Relaxed structures from a DFT study of interstitial H in amorphous In-Ga-Zn oxide (In:Ga:Zn = 2:2:1)

They can include metastable forms and reference structures, such as a clean host or a free molecule. Learned potentials proposed many of the starting structures, and made any amorphous part.

A periodic cell (Ga28HIn28O98Zn14, charge +1), relaxed in r2SCAN:
169
Lattice="12.9176 0 0 0 12.9176 0 0 0 12.9176" pbc="T T T"
O 7.61 7.862 0.038
O 4.933 0.806 0.122
Ga 8.546 11.55 0.235
O 0.876 11.384 0.291
Ga 9.188 3.467 0.437
Ga 1.419 6.821 0.41
In 1.132 0.512 0.582
O 3.902 3.79 0.6
In 4.403 5.867 0.654
In 9.112 6.545 0.712
O 0.905 2.549 0.893
O 1.973 8.549 0.87
Ga 11.787 11.069 0.915
O 11.9 0.052 1.14
O 10.695 2.372 1.07
In 12.21 3.963 1.07
O 12.579 6.344 1.102
O 9.921 10.692 1.114
O 7.624 12.885 1.099
Ga 3.737 9.351 1.219
O 10.175 4.83 1.45
O 4.666 11.101 1.448
O 7.694 2.791 1.483
O 4.86 7.86 1.521
Ga 6.671 8.019 1.629
O 2.414 5.818 1.721
Zn 4.146 0.233 1.767
In 2.373 3.633 1.979
O 7.522 6.441 2.249
O 10.159 7.671 2.276
O 2.311 0.226 2.381
Zn 9.317 9.393 2.385
Zn 1.046 9.15 2.452
O 12.414 10.257 2.495
O 7.344 9.428 2.576
In 6.924 4.315 2.706
O 5.047 5.15 2.727
Ga 11.758 6.913 2.746
O 0.476 4.33 2.817
In 7.524 1.087 2.87
In 11.376 1.202 2.939
O 2.842 9.933 2.91
H 2.791 10.905 2.896
In 6.096 11.088 2.983
O 5.504 0.373 3.127
O 9.452 0.604 3.43
Zn 10.085 4.547 3.37
O 3.206 2.597 3.721
O 0.324 7.722 3.66
Ga 2.014 1.173 3.94
O 11.015 3.001 3.912
In 1.657 6.072 3.886
O 9.909 10.422 3.965
O 11.486 5.709 4.146
Zn 8.132 6.818 4.092
O 3.358 7.309 4.069
O 0.272 1.762 4.227
O 6.82 2.641 4.187
O 8.365 4.804 4.193
Ga 4.823 6.22 4.21
Ga 11.804 10.671 4.151
Zn 5.035 1.8 4.343
O 7.47 11.863 4.342
Ga 12.657 3.696 4.497
Ga 9.284 12.109 4.516
O 11.854 12.477 4.509
O 6.243 7.313 4.646
O 5.051 10.577 4.755
In 3.53 9.213 4.932
O 1.426 4.371 5.147
O 9.361 7.387 5.376
O 1.626 9.829 5.465
O 1.9 0.337 5.617
Zn 3.196 3.558 5.695
O 4.474 5.121 5.702
O 11.743 9.662 5.68
Ga 12.904 0.447 5.824
In 8.165 3.441 5.78
In 9.502 9.348 5.772
Zn 10.611 5.913 5.954
In 0.257 8.183 6.012
O 4.412 1.889 6.146
In 6.413 11.339 6.149
O 1.668 6.682 6.242
O 9.53 11.731 6.284
O 11.961 4.155 6.358
Ga 6.261 7.931 6.368
O 9.517 2.034 6.514
O 7.421 9.374 6.602
O 6.882 0.401 6.665
O 4.479 8.453 6.787
O 9.299 4.813 7.018
O 6.512 3.566 7.136
Ga 1.388 10.631 7.127
O 12.261 1.494 7.231
O 11.815 6.971 7.225
O 0.021 11.87 7.217
In 3.188 0.582 7.29
Ga 10.957 2.908 7.313
In 0.802 4.926 7.281
Ga 5.471 5.081 7.271
O 6.805 6.411 7.302
Ga 5.952 1.839 7.43
Zn 11.122 11.139 7.398
O 2.453 3.562 7.526
In 8.892 0.346 7.641
O 2.901 11.438 7.733
In 3.118 7.132 7.76
O 10.063 9.528 7.824
O 1.185 8.958 7.953
O 5.723 11.026 8.097
Ga 8.295 5.71 8.279
Ga 10.678 7.851 8.351
O 4.545 5.839 8.648
O 4.773 1.07 8.651
In 8.036 9.416 8.72
O 8.996 7.32 8.793
O 10.663 12.479 8.838
O 7.614 1.511 8.895
In 4.091 10.196 8.912
O 8.125 11.541 8.873
In 12.594 0.364 9.048
O 1.904 1.054 8.994
O 1.65 6.185 8.962
O 10.491 3.096 9.123
Ga 2.015 2.941 9.178
O 0.325 3.73 9.198
In 6.321 12.677 9.307
O 3.766 8.292 9.647
O 7.746 4.663 9.71
In 0.653 7.842 9.703
Zn 8.634 2.864 9.84
O 11.606 8.327 9.865
Zn 5.391 6.993 10.047
O 6.576 8.635 10.061
Zn 9.498 11.673 10.199
O 0.822 11.873 10.239
Ga 11.889 3.264 10.342
O 3.964 11.698 10.448
Ga 2.457 12.771 10.407
O 2.875 3.625 10.623
Zn 2.226 5.415 10.74
O 9.101 9.653 10.775
O 12.156 1.474 10.86
O 1.561 9.222 10.952
O 6.673 12.699 11.275
Ga 6.86 4.672 11.375
Ga 3.161 8.47 11.44
Ga 10.667 8.886 11.38
O 6.049 2.998 11.53
O 0.666 6.503 11.532
Ga 7.477 9.056 11.618
Ga 0.611 10.627 11.583
O 5.611 5.965 11.701
O 8.966 2.28 11.833
O 2.457 0.918 11.883
O 11.629 4.19 11.907
O 9.662 12.35 11.918
In 4.013 2.453 11.957
Zn 11.783 6.112 12.015
O 3.071 6.726 12.077
O 10.345 7.286 12.13
O 11.824 10.109 12.133
O 4.216 9.616 12.33
In 5.214 11.584 12.299
In 10.758 1.078 12.358
In 7.021 1.424 12.516
O 8.197 4.878 12.632
O 7.087 10.506 12.658

A periodic cell (Ga28HIn28O98Zn14, charge +1), relaxed in HSE06:
169
Lattice="12.9176 0 0 0 12.9176 0 0 0 12.9176" pbc="T T T"
O 4.929 0.801 0.112
O 7.635 7.89 0.056
Ga 8.562 11.577 0.221
O 0.843 11.413 0.278
Ga 9.174 3.472 0.43
Ga 1.421 6.831 0.418
In 1.129 0.519 0.61
O 3.871 3.801 0.602
In 4.396 5.865 0.657
In 9.117 6.545 0.705
O 0.893 2.545 0.913
O 1.982 8.554 0.877
Ga 11.787 11.083 0.917
O 7.68 0.046 1.035
O 10.677 2.37 1.057
In 12.194 3.943 1.072
O 12.589 6.35 1.11
O 9.919 10.725 1.123
O 11.89 0.068 1.154
Ga 3.75 9.341 1.226
O 10.177 4.828 1.436
O 7.689 2.841 1.49
O 4.87 7.849 1.509
O 4.689 11.086 1.463
Ga 6.677 8.01 1.634
O 2.409 5.818 1.723
Zn 4.168 0.211 1.768
In 2.351 3.637 1.975
O 7.533 6.435 2.242
O 10.161 7.68 2.26
O 2.327 0.235 2.383
Zn 9.311 9.403 2.376
Zn 1.046 9.159 2.458
O 12.413 10.272 2.498
O 7.329 9.428 2.573
In 6.927 4.331 2.725
O 5.061 5.155 2.728
Ga 11.75 6.911 2.739
In 7.527 1.129 2.81
O 0.463 4.331 2.804
In 11.341 1.182 2.948
O 2.86 9.911 2.921
H 2.822 10.878 2.918
In 6.07 11.058 3.037
O 5.55 0.36 3.114
O 9.409 0.586 3.441
Zn 10.084 4.533 3.355
O 3.194 2.6 3.705
O 0.32 7.714 3.656
Ga 2.008 1.175 3.939
O 11.026 2.988 3.884
In 1.646 6.081 3.857
O 9.899 10.419 3.974
O 11.466 5.706 4.131
Zn 8.125 6.808 4.096
O 3.354 7.283 4.084
Ga 11.786 10.685 4.148
O 0.275 1.767 4.236
O 6.824 2.638 4.18
O 8.37 4.792 4.2
Ga 4.821 6.203 4.223
Zn 5.032 1.811 4.298
O 7.44 11.77 4.408
Ga 12.661 3.694 4.484
Ga 9.231 12.09 4.521
O 11.863 12.488 4.495
O 6.242 7.293 4.653
O 5.02 10.56 4.793
In 3.526 9.175 4.952
O 1.426 4.408 5.121
O 9.356 7.407 5.364
O 1.643 9.804 5.488
O 1.897 0.344 5.618
Zn 3.183 3.569 5.683
O 4.498 5.096 5.709
O 11.75 9.66 5.663
Ga 12.903 0.455 5.82
In 8.166 3.441 5.787
In 9.507 9.35 5.78
Zn 10.602 5.926 5.938
In 0.26 8.188 6.035
O 4.381 1.851 6.106
In 6.388 11.29 6.195
O 11.984 4.145 6.346
O 1.672 6.696 6.286
O 9.55 11.741 6.278
Ga 6.268 7.902 6.376
O 9.516 2.045 6.515
O 7.418 9.347 6.631
O 6.873 0.355 6.71
O 4.483 8.393 6.766
O 9.298 4.813 7.008
O 6.501 3.526 7.124
Ga 1.375 10.633 7.128
O 12.254 1.491 7.233
O 11.806 6.97 7.204
O 0.024 11.882 7.202
In 3.169 0.562 7.295
Ga 5.894 1.811 7.342
Ga 10.965 2.917 7.304
In 0.806 4.94 7.272
Ga 5.487 5.061 7.281
O 6.82 6.381 7.298
Zn 11.132 11.133 7.389
O 2.446 3.583 7.515
In 8.916 0.341 7.631
O 2.885 11.431 7.742
In 3.144 7.109 7.778
O 10.075 9.515 7.818
O 1.095 8.993 7.967
O 5.696 11.015 8.134
Ga 8.309 5.703 8.281
Ga 10.693 7.845 8.35
O 4.782 1.047 8.61
O 4.571 5.839 8.653
In 8.053 9.39 8.732
O 9.013 7.311 8.784
O 10.671 12.471 8.825
O 7.702 1.466 8.926
O 8.135 11.504 8.852
In 12.579 0.372 9.041
O 1.907 1.071 8.996
O 1.661 6.21 8.976
In 4.057 10.246 8.975
O 10.515 3.141 9.11
Ga 2.023 2.958 9.169
O 0.341 3.752 9.198
In 6.371 12.693 9.256
O 7.741 4.659 9.704
In 0.666 7.859 9.713
O 3.764 8.322 9.653
Zn 8.664 2.871 9.828
O 11.612 8.288 9.873
Zn 5.401 7.001 10.07
O 6.611 8.617 10.079
Zn 9.506 11.661 10.181
O 0.795 11.904 10.249
Ga 11.905 3.279 10.334
Ga 2.42 12.809 10.436
O 3.89 11.702 10.5
O 2.886 3.626 10.617
Zn 2.231 5.423 10.748
O 12.124 1.484 10.838
O 9.12 9.644 10.777
O 1.56 9.244 10.957
O 6.613 12.7 11.232
Ga 6.865 4.672 11.375
Ga 10.679 8.87 11.38
O 6.035 3.008 11.545
O 0.683 6.525 11.544
Ga 3.154 8.483 11.453
Ga 7.497 9.07 11.63
Ga 0.593 10.644 11.577
O 5.619 5.959 11.72
O 8.959 2.288 11.831
O 2.434 0.951 11.907
O 11.671 4.189 11.909
O 9.676 12.36 11.894
In 4.005 2.464 11.975
Zn 11.804 6.11 12.032
O 3.082 6.741 12.084
O 10.36 7.282 12.141
O 11.82 10.105 12.135
In 10.748 1.091 12.348
O 4.218 9.622 12.339
In 5.206 11.587 12.296
In 7.016 1.414 12.445
O 8.221 4.891 12.603
O 7.106 10.542 12.634

A periodic cell (Ga28HIn28O98Zn14, charge +1), relaxed in r2SCAN:
169
Lattice="12.9176 0 0 0 12.9176 0 0 0 12.9176" pbc="T T T"
O 4.938 0.846 0.127
Ga 8.577 11.577 0.243
O 0.862 11.43 0.284
Ga 9.169 3.472 0.438
Ga 1.344 6.838 0.435
In 1.092 0.573 0.523
O 3.867 3.819 0.646
O 0.875 2.635 0.737
In 9.109 6.558 0.718
O 1.931 8.549 0.781
In 4.241 5.886 0.89
Ga 11.827 11.078 0.919
In 12.18 4.001 1.043
O 7.659 0.002 1.083
O 10.681 2.391 1.072
O 12.519 6.33 1.102
O 9.95 10.7 1.104
O 11.891 0.075 1.151
Ga 3.714 9.39 1.285
O 4.72 11.158 1.425
O 7.675 2.797 1.473
O 10.133 4.834 1.454
O 4.855 7.835 1.511
Ga 6.655 8.019 1.623
Zn 4.125 0.194 1.769
O 2.297 5.804 1.768
In 2.299 3.56 1.994
O 7.518 6.45 2.226
O 2.296 0.491 2.279
O 10.136 7.683 2.277
Zn 9.32 9.419 2.381
Zn 1.162 9.241 2.495
O 7.344 9.428 2.533
O 12.429 10.232 2.487
In 6.927 4.306 2.712
O 0.425 4.261 2.82
O 5.05 5.13 2.795
Ga 11.751 6.95 2.756
In 7.508 1.07 2.877
In 11.363 1.213 2.949
O 2.935 9.82 2.892
In 6.062 11.08 3.009
O 5.486 0.383 3.136
O 9.446 0.61 3.433
Zn 10.092 4.548 3.372
O 0.322 7.735 3.654
O 3.195 2.641 3.778
In 1.62 6.062 3.923
Ga 2.013 1.193 3.951
O 10.975 2.99 3.962
O 9.918 10.422 3.958
O 11.479 5.722 4.138
Zn 8.135 6.819 4.086
O 3.351 7.221 4.133
Ga 11.821 10.663 4.137
O 0.256 1.751 4.239
O 6.824 2.639 4.189
O 8.361 4.811 4.184
Zn 5.025 1.812 4.344
Ga 4.826 6.184 4.293
O 7.476 11.87 4.322
Ga 12.636 3.673 4.516
Ga 9.292 12.107 4.511
O 11.843 12.466 4.515
O 6.258 7.28 4.673
In 3.507 9.231 4.804
O 5.116 10.518 4.792
O 1.397 4.357 5.158
O 9.364 7.391 5.37
O 1.618 9.818 5.466
O 1.909 0.333 5.609
Zn 3.182 3.552 5.708
O 11.741 9.668 5.677
Ga 12.911 0.426 5.822
In 8.173 3.431 5.768
O 4.479 5.087 5.759
In 9.515 9.347 5.769
Zn 10.619 5.918 5.944
In 0.256 8.188 5.999
O 4.425 1.881 6.157
In 6.435 11.345 6.156
O 1.632 6.661 6.256
O 9.521 11.713 6.281
O 11.951 4.153 6.369
Ga 6.236 7.957 6.372
O 9.517 2.027 6.524
O 7.435 9.373 6.604
O 6.898 0.408 6.654
O 4.457 8.457 6.773
O 9.289 4.827 6.982
O 6.532 3.564 7.149
Ga 1.41 10.623 7.117
O 12.281 1.482 7.229
O 11.816 6.971 7.217
O 0.037 11.861 7.217
In 3.196 0.581 7.29
Ga 10.976 2.879 7.303
In 0.793 4.919 7.299
Ga 5.479 5.067 7.31
Ga 5.96 1.835 7.431
O 6.771 6.454 7.377
Zn 11.138 11.14 7.381
O 2.452 3.561 7.535
In 8.892 0.336 7.637
In 3.096 7.147 7.733
O 10.09 9.525 7.829
O 2.896 11.45 7.758
O 1.213 8.949 7.952
O 5.722 11.031 8.098
Ga 8.313 5.723 8.247
Ga 10.697 7.845 8.359
O 4.782 1.069 8.656
O 4.518 5.832 8.66
In 8.071 9.432 8.697
O 9.013 7.319 8.802
O 10.678 12.481 8.825
O 7.615 1.492 8.903
In 4.088 10.193 8.916
O 8.133 11.548 8.877
O 1.913 1.056 8.993
O 1.663 6.189 8.976
In 12.611 0.357 9.053
O 10.517 3.081 9.109
Ga 2.032 2.94 9.19
O 0.341 3.731 9.214
In 6.313 12.667 9.322
O 7.798 4.622 9.653
In 0.691 7.859 9.712
O 3.775 8.298 9.679
Zn 8.685 2.82 9.804
Zn 5.439 7.102 9.832
O 11.627 8.282 9.885
O 6.603 8.7 10.035
Zn 9.517 11.689 10.191
O 0.841 11.87 10.244
Ga 11.899 3.265 10.344
Ga 2.48 12.767 10.397
O 3.99 11.697 10.456
O 2.905 3.633 10.623
Zn 2.268 5.429 10.748
O 9.134 9.661 10.768
O 12.158 1.475 10.87
O 1.614 9.237 10.941
Ga 6.948 4.604 11.294
O 6.686 12.694 11.289
Ga 10.696 8.899 11.383
O 6.019 3.043 11.537
Ga 3.178 8.442 11.516
O 5.858 6.123 11.559
O 0.688 6.51 11.553
Ga 7.513 9.102 11.597
Ga 0.649 10.623 11.596
O 8.946 2.293 11.826
O 2.463 0.926 11.862
O 11.574 4.221 11.877
O 9.686 12.357 11.908
In 3.987 2.469 11.998
Zn 11.772 6.135 11.969
O 3.159 6.664 12.096
H 6.477 6.737 12.053
O 10.322 7.307 12.137
O 11.857 10.102 12.133
In 5.232 11.578 12.308
In 10.752 1.095 12.367
O 4.231 9.61 12.385
In 6.999 1.439 12.518
O 8.193 4.895 12.612
O 7.138 10.502 12.679
O 7.461 7.762 12.842

A periodic cell (Ga28HIn28O98Zn14, charge +1), relaxed in HSE06:
169
Lattice="12.9176 0 0 0 12.9176 0 0 0 12.9176" pbc="T T T"
O 4.936 0.86 0.128
Ga 8.589 11.602 0.228
O 0.834 11.446 0.277
Ga 9.158 3.475 0.429
Ga 1.331 6.842 0.448
In 1.097 0.566 0.568
O 3.822 3.84 0.657
In 9.118 6.556 0.708
O 0.858 2.611 0.791
O 1.941 8.543 0.781
In 4.209 5.894 0.924
Ga 11.821 11.088 0.924
O 7.701 0.066 1.032
O 10.661 2.386 1.057
In 12.163 3.978 1.052
O 12.518 6.324 1.106
O 9.944 10.732 1.114
O 11.886 0.085 1.166
Ga 3.729 9.385 1.294
O 10.133 4.828 1.443
O 4.75 11.151 1.437
O 7.667 2.839 1.476
O 4.866 7.829 1.501
Ga 6.664 8.008 1.616
Zn 4.151 0.186 1.778
O 2.278 5.81 1.784
In 2.273 3.569 2.01
O 7.531 6.444 2.215
O 10.141 7.694 2.249
O 2.314 0.452 2.3
Zn 9.314 9.429 2.374
Zn 1.162 9.247 2.494
O 7.331 9.428 2.521
O 12.431 10.248 2.492
In 6.932 4.324 2.725
Ga 11.74 6.945 2.75
In 7.516 1.113 2.822
O 0.407 4.269 2.817
O 5.064 5.14 2.793
O 2.947 9.795 2.897
In 11.338 1.187 2.96
In 6.048 11.059 3.049
O 5.535 0.377 3.129
O 9.41 0.59 3.441
Zn 10.094 4.531 3.362
O 0.313 7.727 3.65
O 3.187 2.628 3.761
O 10.992 2.973 3.934
In 1.605 6.076 3.926
Ga 2.013 1.179 3.954
O 9.911 10.419 3.966
O 11.454 5.725 4.127
Zn 8.127 6.811 4.088
O 3.346 7.2 4.144
Ga 11.806 10.672 4.136
O 0.265 1.747 4.246
O 6.834 2.641 4.182
O 8.366 4.801 4.187
Zn 5.034 1.814 4.323
Ga 4.823 6.174 4.301
O 7.452 11.78 4.383
Ga 12.646 3.657 4.509
Ga 9.244 12.087 4.513
O 11.856 12.472 4.506
O 6.257 7.263 4.676
In 3.503 9.206 4.809
O 5.079 10.521 4.815
O 1.404 4.373 5.137
O 9.357 7.417 5.353
O 1.631 9.793 5.484
O 1.911 0.336 5.619
Zn 3.179 3.549 5.699
O 4.505 5.055 5.748
O 11.743 9.668 5.668
Ga -0.001 0.424 5.822
In 8.171 3.438 5.776
In 9.515 9.354 5.776
Zn 10.606 5.938 5.93
In 0.252 8.192 6.016
O 4.408 1.846 6.134
In 6.401 11.303 6.195
O 1.62 6.664 6.279
O 9.542 11.723 6.275
O 11.977 4.135 6.358
Ga 6.24 7.933 6.376
O 9.512 2.039 6.527
O 7.426 9.355 6.625
O 6.888 0.364 6.686
O 4.456 8.407 6.739
O 9.287 4.833 6.968
O 6.519 3.538 7.14
Ga 1.412 10.618 7.119
O 12.275 1.468 7.232
O 11.801 6.981 7.198
O 0.047 11.859 7.211
In 3.188 0.563 7.302
Ga 10.985 2.878 7.293
In 0.804 4.917 7.29
Ga 5.485 5.06 7.308
Ga 5.929 1.812 7.379
O 6.784 6.43 7.368
Zn 11.146 11.137 7.372
O 2.448 3.567 7.528
In 8.904 0.328 7.623
In 3.094 7.158 7.74
O 10.091 9.518 7.824
O 2.893 11.442 7.764
O 1.18 8.958 7.962
O 5.7 11.021 8.137
Ga 8.324 5.719 8.246
Ga 10.704 7.845 8.358
O 4.795 1.047 8.629
O 4.524 5.856 8.637
In 8.081 9.421 8.701
O 9.023 7.312 8.794
O 10.684 12.476 8.812
O 7.669 1.464 8.908
O 8.143 11.527 8.864
In 12.601 0.356 9.049
O 1.92 1.069 9.002
O 1.67 6.209 8.984
In 4.061 10.245 8.99
O 10.539 3.11 9.093
Ga 2.041 2.952 9.187
O 0.357 3.744 9.213
In 6.356 12.678 9.287
O 7.805 4.611 9.64
In 0.701 7.868 9.722
O 3.77 8.332 9.692
Zn 8.71 2.82 9.787
Zn 5.433 7.127 9.83
O 11.637 8.262 9.883
O 6.628 8.706 10.039
Zn 9.534 11.675 10.177
Ga 11.913 3.272 10.333
O 0.821 11.897 10.259
Ga 2.446 12.806 10.436
O 3.926 11.711 10.512
O 2.917 3.634 10.621
O 12.129 1.479 10.848
Zn 2.287 5.44 10.753
O 9.153 9.652 10.768
O 1.605 9.249 10.952
Ga 6.962 4.608 11.282
O 6.63 12.707 11.26
Ga 10.708 8.883 11.38
O 5.896 6.136 11.519
Ga 3.163 8.451 11.542
O 6.008 3.066 11.556
O 0.707 6.524 11.567
Ga 7.529 9.113 11.599
Ga 0.63 10.634 11.593
O 8.936 2.298 11.82
O 2.441 0.961 11.897
O 11.618 4.211 11.88
O 9.697 12.368 11.889
In 3.979 2.49 12.023
Zn 11.791 6.123 11.981
H 6.498 6.743 12.023
O 3.183 6.671 12.104
O 10.339 7.298 12.138
O 11.85 10.099 12.136
In 5.227 11.585 12.314
In 10.745 1.104 12.357
O 4.222 9.624 12.397
In 6.99 1.442 12.467
O 8.216 4.905 12.585
O 7.154 10.535 12.649
O 7.48 7.779 12.845

A periodic cell (Ga28HIn28O98Zn14, charge -1), relaxed in r2SCAN:
169
Lattice="12.9176 0 0 0 12.9176 0 0 0 12.9176" pbc="T T T"
O 7.599 7.832 0.005
O 4.915 0.811 0.137
O 0.834 11.436 0.245
Ga 8.537 11.555 0.219
Ga 9.166 3.453 0.443
Ga 1.384 6.796 0.407
In 1.111 0.58 0.452
O 3.893 3.767 0.587
O 0.907 2.638 0.693
In 4.377 5.844 0.669
In 9.098 6.528 0.713
O 1.907 8.538 0.759
Ga 11.8 11.089 0.883
In 12.197 3.984 1.027
O 11.885 0.077 1.127
O 10.691 2.381 1.069
O 12.551 6.301 1.095
O 9.928 10.696 1.081
O 7.627 12.883 1.106
Ga 3.709 9.354 1.306
O 10.149 4.818 1.445
O 7.676 2.768 1.491
O 4.856 7.817 1.497
O 4.723 11.13 1.452
Ga 6.659 7.983 1.6
O 2.379 5.783 1.714
Zn 4.115 0.168 1.792
In 2.353 3.576 1.951
O 2.272 0.494 2.248
O 7.513 6.41 2.232
O 10.155 7.656 2.273
Zn 9.34 9.387 2.349
Zn 1.119 9.238 2.45
O 7.381 9.379 2.528
O 12.386 10.232 2.456
In 6.918 4.292 2.717
O 5.036 5.101 2.747
Ga 11.762 6.927 2.74
O 0.455 4.253 2.79
In 7.458 1.042 2.902
In 11.345 1.202 2.944
O 2.885 9.807 2.892
In 6.102 10.998 2.989
O 5.431 0.385 3.18
O 9.418 0.608 3.438
Zn 10.08 4.547 3.358
O 0.323 7.731 3.634
O 3.179 2.655 3.772
In 1.624 6.057 3.847
Ga 1.993 1.213 3.92
O 10.968 2.992 3.941
O 9.859 10.443 3.939
O 11.495 5.696 4.127
Zn 8.122 6.816 4.082
O 3.339 7.202 4.117
Ga 11.762 10.681 4.102
O 0.241 1.779 4.22
O 6.813 2.637 4.205
O 8.365 4.801 4.191
Ga 4.819 6.164 4.238
O 7.401 11.921 4.334
Zn 5.002 1.809 4.407
Ga 12.623 3.702 4.491
Ga 9.22 12.113 4.525
O 11.863 12.48 4.467
O 6.251 7.24 4.646
O 5.291 10.148 4.711
In 3.477 9.196 4.801
O 1.367 4.41 5.147
O 9.385 7.409 5.322
O 1.888 0.354 5.576
O 11.707 9.666 5.622
O 1.658 9.816 5.565
Zn 3.155 3.587 5.729
Ga 12.91 0.444 5.801
In 8.175 3.432 5.777
O 4.454 5.151 5.782
In 9.465 9.368 5.768
Zn 10.585 5.917 5.936
In 0.225 8.208 6.02
H 4.442 12.268 5.992
In 6.167 11.447 6.126
O 4.424 2.032 6.212
O 1.634 6.714 6.289
Ga 6.213 7.997 6.313
O 9.554 11.743 6.273
O 11.92 4.165 6.358
O 9.517 2.032 6.527
O 7.419 9.39 6.581
O 6.928 0.432 6.679
O 4.434 8.434 6.812
O 9.268 4.84 7.011
In 3.357 0.38 7.146
O 12.264 1.507 7.206
O 6.569 3.578 7.176
O 11.773 6.946 7.21
Ga 1.358 10.617 7.211
O 0.019 11.898 7.177
Ga 10.959 2.898 7.315
In 0.733 4.979 7.289
Ga 5.519 5.078 7.297
O 6.784 6.465 7.295
Zn 11.144 11.13 7.378
Ga 5.976 1.852 7.468
O 2.442 3.737 7.542
In 8.894 0.336 7.649
In 3.186 6.984 7.721
O 10.065 9.541 7.822
O 0.801 9.041 7.983
O 2.799 11.374 8.01
O 5.809 10.918 8.166
Ga 8.265 5.748 8.264
Ga 10.663 7.86 8.345
O 4.806 1.006 8.649
O 4.59 5.774 8.709
In 7.967 9.458 8.676
O 8.967 7.354 8.781
O 10.7 12.48 8.83
O 1.961 1.042 8.865
O 7.62 1.511 8.924
O 8.162 11.566 8.897
In 12.632 0.383 9.011
O 1.654 6.203 8.967
In 4.155 10.1 8.965
Ga 2.038 2.918 9.107
O 10.487 3.092 9.121
O 0.323 3.696 9.183
In 6.342 12.648 9.339
O 7.748 4.687 9.711
In 0.652 7.85 9.701
O 3.72 8.231 9.715
Zn 8.628 2.879 9.841
O 11.568 8.2 9.904
Zn 5.35 7 10.102
O 6.546 8.649 10.066
Zn 9.562 11.65 10.192
O 0.829 11.906 10.21
Ga 11.892 3.254 10.333
Ga 2.521 12.733 10.259
O 4.033 11.667 10.46
O 2.873 3.601 10.58
Zn 2.231 5.395 10.721
O 9.098 9.65 10.759
O 12.155 1.467 10.86
O 1.558 9.26 10.91
O 6.69 12.693 11.309
Ga 6.846 4.667 11.368
Ga 10.655 8.881 11.373
O 6.037 2.991 11.515
O 0.651 6.487 11.518
Ga 3.091 8.465 11.54
Ga 0.604 10.659 11.542
Ga 7.483 9.05 11.604
O 5.604 5.951 11.728
O 2.476 0.884 11.76
O 8.951 2.275 11.839
In 3.993 2.429 11.934
O 11.572 4.204 11.87
O 9.659 12.354 11.906
Zn 11.759 6.122 11.959
O 3.051 6.68 12.08
O 11.812 10.132 12.078
O 10.341 7.306 12.175
In 5.21 11.577 12.318
In 10.744 1.085 12.353
O 4.172 9.616 12.398
In 6.992 1.427 12.539
O 8.186 4.863 12.625
O 7.094 10.489 12.654
